Relaxed point defects in AcMo2W4N9 (Amm2)

Each is one defect in a periodic cell, named by the atoms that it adds and removes. Nearby atoms may have rearranged, and its site needn't be the most stable one. Unless it was free, the lattice is the bulk crystal's, which may come from another functional.

One interstitial He atom (Ac3HeMo6N27W12), relaxed in r2SCAN with the lattice free:
49
Lattice="0 4.3315 -7.45 0 -0.0004 -14.9002 -9.2358 0 0" pbc="T T T"
W -6.056 2.883 -18.273
W -3.18 2.883 -18.273
Ac 0 4.313 -17.379
N -7.254 2.872 -16.605
N -4.618 2.863 -16.636
N -1.982 2.872 -16.605
W -6.053 1.449 -15.788
W -3.183 1.449 -15.788
Ac 0 0.016 -14.887
N -7.254 1.461 -14.121
N -4.618 1.469 -14.15
N -1.982 1.461 -14.121
Mo -6.012 0.001 -13.295
Mo -3.224 0.001 -13.295
W -6.053 2.885 -13.306
W -3.183 2.885 -13.306
N -4.618 2.866 -11.667
N -7.262 0.001 -11.609
N -4.618 0.003 -11.611
N -1.974 0.001 -11.609
N -7.252 2.878 -11.647
N -1.984 2.878 -11.647
W -6.057 1.45 -10.823
W -3.179 1.45 -10.823
He 0 2.886 -9.963
N -7.251 1.45 -9.154
N -1.985 1.45 -9.154
N -4.618 1.47 -9.187
Mo -6.008 0 -8.33
Mo -3.227 0 -8.33
W -6.057 2.884 -8.339
W -3.178 2.884 -8.339
N -7.257 2.875 -6.672
N -4.618 2.864 -6.703
N -1.978 2.875 -6.672
N -7.258 0.002 -6.647
N -4.618 0.002 -6.645
N -1.978 0.002 -6.647
W -6.056 1.45 -5.856
W -3.18 1.45 -5.856
Ac 0 0.007 -4.992
N -7.257 1.458 -4.19
N -4.618 1.469 -4.217
N -1.979 1.458 -4.19
Mo -6.013 0.002 -3.362
Mo -3.223 0.002 -3.362
N -7.256 0.006 -1.668
N -4.618 0 -1.678
N -1.98 0.006 -1.668
